Relaxed structures from a DFT study of a free-standing (110) film of 10 cation layers cut from rock salt (Fm-3m) MgO; 2×2 cell, with 1 NH3 taken up on each face per 50 Å² cell

They can include metastable forms, forms that only their symmetry keeps from distorting, and reference structures, such as a clean host or a free molecule. Many lattices were held, and may come from another functional. Learned potentials proposed many of the starting structures, and made any amorphous part.

A film (6 H, 40 Mg, 2 N and 40 O atoms), relaxed in r2SCAN+rVV10:
88
Lattice="5.9211 0 0 0 8.3737 0 0 0 31.8" pbc="T T F"
H 2.75 6.893 7.022
H 3.042 5.305 7.147
N 2.822 6.133 7.693
H 1.784 4.34 8.385
O 1.496 3.933 9.212
Mg 4.319 6.309 9.172
Mg 1.55 6.544 9.239
O 4.434 0.075 9.321
O 4.428 4.084 9.285
O 1.481 0.085 9.351
Mg 4.443 2.075 9.41
Mg 1.486 1.968 9.459
Mg 5.883 4.204 10.637
O 0.01 6.26 10.567
Mg 2.986 0.008 10.705
Mg 3 4.185 10.688
O 2.946 6.269 10.707
Mg 5.893 8.361 10.669
O 0.008 2.111 10.761
O 2.963 2.099 10.777
Mg 1.477 2.092 12.249
Mg 4.447 2.095 12.246
O 1.476 4.194 12.158
O 4.444 4.199 12.21
Mg 1.483 6.278 12.182
Mg 4.434 6.279 12.185
O 1.476 8.364 12.223
O 4.446 8.362 12.223
O 0.001 2.097 13.697
O 2.96 2.097 13.695
Mg 0 4.194 13.663
Mg 2.961 4.195 13.67
O 0.001 6.276 13.654
O 2.959 6.276 13.676
Mg 0.002 8.365 13.68
Mg 2.959 8.365 13.683
O 1.479 4.188 15.149
Mg 1.481 2.092 15.176
Mg 4.441 2.093 15.174
O 4.442 4.188 15.158
Mg 1.481 6.281 15.156
Mg 4.44 6.281 15.155
O 1.479 8.373 15.173
O 4.442 8.372 15.167
Mg 2.962 0 16.649
O 2.959 2.092 16.646
Mg 0 4.188 16.628
Mg 2.961 4.188 16.629
O 0.001 6.282 16.631
O 2.96 6.282 16.637
Mg 5.92 8.373 16.648
O 0.001 2.093 16.654
O 1.479 0.005 18.15
O 4.443 0.004 18.128
Mg 1.48 2.087 18.141
Mg 4.441 2.086 18.133
O 1.479 4.184 18.107
O 4.441 4.184 18.11
Mg 1.478 6.289 18.125
Mg 4.443 6.289 18.121
Mg 2.968 0.001 19.618
Mg 5.919 0.002 19.622
O 0.004 2.087 19.646
O 2.957 2.081 19.594
Mg 0.003 4.189 19.555
Mg 2.954 4.185 19.557
O 0.004 6.29 19.581
O 2.955 6.292 19.581
O 1.473 4.169 21.043
O 4.439 4.181 21.028
O 4.456 0.011 21.096
Mg 4.401 2.095 21.116
Mg 1.508 6.293 21.134
Mg 4.415 6.273 21.1
O 1.471 0.021 21.236
Mg 1.519 2.077 21.167
Mg 5.915 4.312 22.346
Mg 2.959 4.206 22.394
O 2.974 2.196 22.519
O 0 6.195 22.454
O 2.967 6.206 22.484
O 5.906 2.346 22.591
Mg 5.853 8.11 22.564
Mg 3.083 8.346 22.632
H 5.618 1.939 23.418
N 4.58 0.148 24.11
H 4.358 0.973 24.657
H 4.653 7.76 24.778

A film (6 H, 40 Mg, 2 N and 40 O atoms), relaxed in r2SCAN+rVV10:
88
Lattice="5.9211 0 0 0 8.3737 0 0 0 31.5" pbc="T T F"
H 2.95 1.286 7.008
O 2.916 2.101 7.515
H 2.202 4.126 7.98
H 0.579 4.251 8.099
N 1.45 4.388 8.623
Mg 1.571 1.881 8.931
Mg 4.329 2.07 8.904
O 4.443 4.277 9.019
O 4.436 8.291 9.038
Mg 4.44 6.298 9.122
Mg 1.479 6.423 9.128
O 1.472 8.318 9.07
O 0.008 2.117 10.303
Mg 2.978 -0.001 10.406
Mg 5.897 0.021 10.378
O 2.949 2.117 10.433
Mg 2.991 4.184 10.415
Mg 5.887 4.17 10.404
O 0.009 6.256 10.468
O 2.949 6.258 10.469
O 1.476 0.008 11.94
O 4.442 0.008 11.936
Mg 1.48 2.088 11.898
Mg 4.432 2.091 11.907
O 1.474 4.179 11.874
O 4.441 4.178 11.936
Mg 1.474 6.286 11.951
Mg 4.443 6.283 11.956
Mg 0.001 0.007 13.394
Mg 2.957 0.008 13.398
O 2.956 2.097 13.395
O 5.92 2.097 13.377
Mg 2.959 4.178 13.39
Mg 5.919 4.18 13.389
O 0 6.276 13.407
O 2.958 6.276 13.404
O 1.478 0.002 14.89
O 4.44 0.002 14.883
Mg 1.48 2.091 14.877
Mg 4.437 2.092 14.877
O 1.478 4.184 14.867
O 4.44 4.184 14.877
Mg 1.479 6.282 14.886
Mg 4.439 6.281 14.886
Mg 2.959 4.183 16.347
Mg 5.919 4.185 16.346
Mg 2.96 0.003 16.365
Mg 5.919 0.001 16.365
O -0.001 2.092 16.362
O 2.958 2.092 16.358
O 0 6.281 16.357
O 2.958 6.281 16.358
O 4.441 0.004 17.845
Mg 4.439 2.085 17.846
O 1.478 4.181 17.824
O 4.44 4.182 17.827
Mg 1.476 6.288 17.845
Mg 4.442 6.288 17.841
O 1.478 0.004 17.866
Mg 1.479 2.085 17.853
Mg 2.966 0 19.334
Mg 5.918 0.002 19.338
O 2.956 2.08 19.309
Mg 0.002 4.186 19.272
Mg 2.953 4.183 19.274
O 0.003 6.289 19.3
O 2.954 6.291 19.299
O 0.003 2.085 19.36
O 4.438 4.179 20.745
O 4.455 0.01 20.812
Mg 4.4 2.093 20.831
O 1.472 4.167 20.76
Mg 4.415 6.271 20.817
Mg 1.518 2.075 20.882
Mg 1.508 6.291 20.852
O 1.47 0.019 20.953
Mg 2.958 4.204 22.111
Mg 5.915 4.309 22.063
O 2.973 2.194 22.235
O 2.966 6.204 22.201
O 5.92 6.193 22.171
O 5.904 2.342 22.306
Mg 5.851 8.109 22.281
Mg 3.082 8.344 22.348
H 5.61 1.937 23.131
N 4.578 0.144 23.827
H 4.356 0.967 24.378
H 4.649 7.752 24.492

A film (6 H, 40 Mg, 2 N and 40 O atoms), relaxed in r2SCAN+rVV10:
88
Lattice="5.9211 0 0 0 8.3737 0 0 0 31.2" pbc="T T F"
H 2.952 7.087 6.994
O 2.918 6.27 7.499
H 2.205 4.243 7.964
H 0.583 4.117 8.082
N 1.453 3.981 8.607
Mg 4.332 6.298 8.887
Mg 1.573 6.487 8.915
O 4.439 0.078 9.022
O 4.446 4.092 9.003
O 1.475 0.051 9.056
Mg 1.482 1.945 9.112
Mg 4.443 2.071 9.106
O 0.01 6.252 10.286
Mg 2.994 4.185 10.398
Mg 5.889 4.199 10.388
O 2.952 6.252 10.416
Mg 5.899 8.348 10.362
Mg 2.981 8.369 10.389
O 0.011 2.113 10.452
O 2.951 2.112 10.454
Mg 1.477 2.084 11.935
Mg 4.446 2.088 11.94
O 1.477 4.191 11.858
O 4.444 4.192 11.919
Mg 1.483 6.282 11.88
Mg 4.435 6.279 11.889
O 1.479 8.362 11.923
O 4.444 8.362 11.919
O 0.002 2.095 13.39
O 2.96 2.095 13.39
Mg 0 4.19 13.372
Mg 2.961 4.192 13.373
O 0.001 6.273 13.356
O 2.959 6.273 13.376
Mg 0.002 8.365 13.376
Mg 2.958 8.363 13.38
O 1.48 4.186 14.849
Mg 1.48 2.089 14.87
Mg 4.442 2.09 14.871
O 4.442 4.186 14.86
Mg 1.481 6.281 14.855
Mg 4.44 6.28 14.855
O 1.48 8.371 14.871
O 4.441 8.371 14.864
O 0.001 2.092 16.341
Mg 0 4.187 16.33
Mg 2.962 4.188 16.331
O 0.001 6.28 16.333
O 2.96 6.28 16.335
Mg 2.962 8.37 16.348
Mg 5.921 8.372 16.346
O 2.96 2.092 16.351
O 1.482 0.004 17.846
O 4.44 0.004 17.825
Mg 1.48 2.087 17.83
Mg 4.442 2.086 17.828
O 1.482 4.183 17.809
O 4.441 4.182 17.813
Mg 1.484 6.287 17.826
Mg 4.439 6.288 17.822
O 0.004 2.086 19.283
O 2.958 2.086 19.344
Mg 0.005 4.189 19.261
Mg 2.958 4.193 19.266
O 0.003 6.289 19.282
O 2.959 6.288 19.28
Mg 2.964 8.369 19.322
Mg 5.916 8.372 19.313
O 1.492 4.163 20.75
O 4.433 4.165 20.749
O 4.433 0.025 20.786
Mg 1.449 2.078 20.815
Mg 4.475 2.092 20.804
Mg 1.459 6.302 20.84
Mg 4.461 6.28 20.812
O 1.491 0.025 20.916
Mg 0.002 4.207 22.096
Mg 2.963 4.33 22.089
O 2.956 6.225 22.147
O 0.006 2.186 22.199
O 5.92 6.199 22.179
Mg 3.055 8.162 22.288
Mg 5.814 8.352 22.315
N 2.935 2.295 22.596
H 2.066 2.158 23.122
H 3.689 2.035 23.237
O 4.401 0.005 23.704
H 4.437 7.56 24.206
